Relaxed structures: P42/mnm ZnSb2O6(101) on P42/mnm TiO2(101)

1 cell of ZnSb2O6(101) on 2 of TiO2(101), with [010] along [010]; the film is strained by +4.9% and −1.7% in the plane and −1.1% along its normal. The learned potential PET-MAD placed the film on the substrate, for up to three pairs of terminations. DFT then relaxed up to 6 Å on each side of the interface, with the rest of the substrate held and the rest of the film rigid, and the same atoms of each slab alone.

The interface (124 O, 20 Sb, 32 Ti and 10 Zn atoms), relaxed in r2SCAN+rVV10:
186
Lattice="4.5875 0 0 0 10.9163 0 0 0 53.76" pbc="T T F"
O 0.961 1.795 6.669
O 1.33 4.523 6.669
O 0.961 7.253 6.669
O 1.33 9.981 6.669
Ti 0.228 0.342 7.474
Ti 2.066 3.07 7.474
Ti 0.228 5.8 7.474
Ti 2.066 8.528 7.474
O 3.197 1.435 8.113
O 3.683 4.165 8.115
O 3.197 6.893 8.113
O 3.683 9.623 8.115
O 0.923 0.213 9.146
O 1.37 2.943 9.146
O 0.923 5.671 9.146
O 1.37 8.401 9.146
Ti 2.401 1.361 9.826
Ti 4.48 4.089 9.824
Ti 2.401 6.819 9.826
Ti 4.48 9.547 9.824
O 3.674 2.569 10.615
O 3.206 5.298 10.615
O 3.674 8.027 10.615
O 3.206 10.756 10.615
O 1.404 1.347 11.584
O 0.891 4.076 11.585
O 1.404 6.805 11.584
O 0.891 9.534 11.585
Ti 0 2.554 12.352
Ti 2.294 5.283 12.352
Ti 0 8.012 12.352
Ti 2.294 10.741 12.352
O 3.689 0.998 13.108
O 3.192 3.727 13.108
O 3.689 6.456 13.108
O 3.192 9.185 13.108
O 0.898 2.507 14.081
O 1.396 5.237 14.081
O 0.898 7.966 14.081
O 1.396 10.695 14.081
Ti 0 0.952 14.838
Ti 2.294 3.681 14.838
Ti 0 6.41 14.838
Ti 2.294 9.139 14.838
O 3.192 2.125 15.594
O 3.689 4.854 15.594
O 3.192 7.583 15.594
O 3.689 10.312 15.594
O 0.898 0.905 16.567
O 1.396 3.634 16.567
O 0.898 6.363 16.567
O 1.396 9.092 16.567
Ti 2.294 2.078 17.323
Ti 0 4.807 17.323
Ti 2.294 7.536 17.323
Ti 0 10.265 17.323
O 3.192 0.522 18.079
O 3.689 3.251 18.079
O 3.192 5.98 18.079
O 3.689 8.71 18.079
O 1.396 2.032 19.052
O 0.898 4.761 19.052
O 1.396 7.49 19.052
O 0.898 10.219 19.052
Ti 2.294 0.476 19.809
Ti 0 3.205 19.809
Ti 2.294 5.934 19.809
Ti 0 8.663 19.809
O 3.705 1.657 20.573
O 3.21 4.394 20.565
O 3.697 7.127 20.597
O 3.207 9.836 20.559
O 1.435 0.43 21.534
O 0.939 3.152 21.518
O 1.392 5.889 21.52
O 0.935 8.612 21.55
Ti 4.566 1.713 22.271
Ti 2.245 4.39 22.328
Ti 4.572 7.121 22.338
Ti 2.261 9.782 22.287
O 3.749 0.025 22.967
O 3.274 2.853 23.047
O 3.673 5.518 23.068
O 3.294 8.308 23.095
O 0.939 1.507 23.991
O 1.368 4.3 24.008
O 0.996 6.942 23.997
O 1.474 9.79 24.073
Ti 4.552 10.885 24.584
Ti 2.222 2.672 24.781
Ti 4.394 5.395 24.791
Ti 2.237 8.024 24.834
O 3.33 1.255 25.257
O 3.446 6.772 25.386
O 3.578 4.101 25.865
O 3.856 9.778 26.068
O 1.444 2.835 26.404
O 1.474 8.361 26.394
Zn 2.861 0.417 26.938
O 1.13 0.094 27.573
O 1.67 5.53 27.561
Sb 2.575 3.767 27.679
Sb 0.275 9.079 27.705
O 3.581 1.997 27.89
O 3.88 7.441 27.854
O 1.31 2.946 29.021
Sb 2.549 6.616 28.991
O 1.585 8.416 29.023
O 3.863 10.306 28.977
Sb 0.342 1.204 29.087
O 3.553 4.788 29.064
O 1.671 0.484 30.331
O 1.229 5.962 30.328
Zn 0.306 4.05 30.431
O 3.49 7.503 30.546
Zn 2.624 9.438 30.463
O 3.977 2.056 30.587
O 1.7 3.279 31.733
O 1.171 8.748 31.726
Sb 2.583 1.44 31.835
Sb 0.293 6.896 31.814
O 3.962 5.082 31.953
O 3.503 10.54 31.957
O 1.211 0.686 33.037
O 1.669 6.145 33.037
Sb 2.59 4.34 33.172
Sb 0.291 9.796 33.173
O 3.464 2.49 33.28
O 4.005 7.947 33.281
O 1.21 3.728 34.452
O 1.67 9.185 34.453
Zn 0.294 1.785 34.557
Zn 2.586 7.245 34.559
O 3.507 5.305 34.66
O 3.961 10.759 34.661
O 1.711 1.081 35.837
O 1.17 6.539 35.837
Sb 0.295 4.689 35.944
Sb 2.584 10.149 35.945
O 3.962 2.885 36.077
O 3.503 8.343 36.081
O 1.669 3.948 37.161
O 1.211 9.405 37.162
Sb 2.59 2.143 37.297
Sb 0.291 7.599 37.297
O 3.464 0.293 37.404
O 4.005 5.75 37.405
O 1.21 1.532 38.577
O 1.67 6.988 38.578
Zn 2.586 5.048 38.683
Zn 0.294 10.505 38.682
O 3.507 3.108 38.785
O 3.961 8.562 38.785
O 1.17 4.342 39.961
O 1.711 9.8 39.962
Sb 0.295 2.492 40.068
Sb 2.584 7.952 40.069
O 3.962 0.689 40.202
O 3.503 6.146 40.206
O 1.669 1.751 41.286
O 1.211 7.208 41.286
Sb 0.291 5.402 41.422
Sb 2.59 10.863 41.421
O 3.994 3.545 41.517
O 3.458 9.02 41.544
O 1.694 4.773 42.645
Zn 2.585 2.797 42.807
Zn 0.277 8.351 42.788
O 1.199 10.26 42.772
O 3.98 6.385 42.864
O 3.516 0.859 42.964
O 1.661 7.515 43.978
Sb 2.633 5.722 44.107
O 1.262 2.123 44.203
O 3.598 3.955 44.181
Sb 0.285 0.273 44.347
O 3.934 9.35 44.53
O 1.403 4.901 45.357
Sb 0.21 3.224 45.518
O 3.507 6.782 45.545
Sb 2.359 8.551 45.486
O 1.637 10.376 45.54
O 4.029 1.403 45.768
Zn 0.442 6.08 46.656
O 1.319 7.812 46.9
O 4.34 4.199 47.077

The strained slab of P42/mnm ZnSb2O6(101) alone (60 O, 20 Sb and 10 Zn atoms), relaxed in r2SCAN+rVV10:
90
Lattice="4.5875 0 0 0 10.9163 0 0 0 34.56" pbc="T T F"
O 2.06 2.66 6.836
O 3.627 9.961 7.01
Zn 2.741 0.773 7.265
O 1.742 5.433 8.139
O 1.217 0.066 8.374
Sb 2.512 3.619 8.396
O 3.922 7.409 8.366
Sb 0.069 9.225 8.421
O 3.689 1.938 8.581
O 1.636 8.41 9.355
Sb 2.581 6.574 9.54
O 1.304 2.892 9.716
O 3.564 4.724 9.694
Sb 0.346 1.126 9.818
O 3.958 10.243 9.932
O 1.225 5.99 10.919
O 1.694 0.478 11.054
Zn 0.29 4.035 11.101
O 3.486 7.499 11.116
Zn 2.56 9.421 11.109
O 3.992 2.067 11.277
O 1.156 8.742 12.344
O 1.71 3.294 12.392
Sb 0.289 6.896 12.438
Sb 2.601 1.442 12.513
O 3.966 5.092 12.611
O 3.506 10.549 12.615
O 1.214 0.695 13.695
O 1.673 6.155 13.695
Sb 2.593 4.35 13.831
Sb 0.294 9.806 13.831
O 3.467 2.5 13.938
O 4.009 7.957 13.939
O 1.213 3.738 15.11
O 1.673 9.195 15.112
Zn 0.298 1.795 15.216
Zn 2.589 7.255 15.217
O 3.511 5.314 15.318
O 3.964 10.769 15.319
O 1.715 1.091 16.495
O 1.173 6.549 16.495
Sb 0.299 4.699 16.602
Sb 2.588 10.158 16.603
O 3.966 2.895 16.735
O 3.506 8.353 16.739
O 1.673 3.958 17.82
O 1.214 9.415 17.82
Sb 2.593 2.153 17.955
Sb 0.294 7.609 17.955
O 3.467 0.303 18.062
O 4.009 5.76 18.064
O 1.213 1.541 19.235
O 1.673 6.998 19.236
Zn 2.589 5.058 19.341
Zn 0.298 10.514 19.34
O 3.511 3.118 19.443
O 3.964 8.572 19.444
O 1.173 4.352 20.62
O 1.715 9.81 20.62
Sb 0.299 2.502 20.727
Sb 2.588 7.962 20.728
O 3.966 0.698 20.86
O 3.506 6.156 20.864
O 1.673 1.761 21.944
O 1.214 7.218 21.944
Sb 0.294 5.412 22.08
Sb 2.593 10.872 22.08
O 3.998 3.555 22.175
O 3.461 9.03 22.203
O 1.698 4.782 23.303
Zn 0.28 8.361 23.447
O 1.202 10.27 23.43
Zn 2.588 2.806 23.465
O 3.983 6.394 23.523
O 3.519 0.869 23.622
O 1.664 7.524 24.636
O 3.601 3.965 24.84
Sb 2.637 5.732 24.765
O 1.266 2.132 24.861
Sb 0.288 0.282 25.005
O 3.937 9.36 25.189
O 1.407 4.91 26.016
Sb 2.362 8.561 26.144
Sb 0.214 3.234 26.177
O 3.51 6.792 26.204
O 1.64 10.386 26.199
O 4.032 1.413 26.427
Zn 0.445 6.09 27.314
O 1.323 7.822 27.558
O 4.343 4.208 27.735
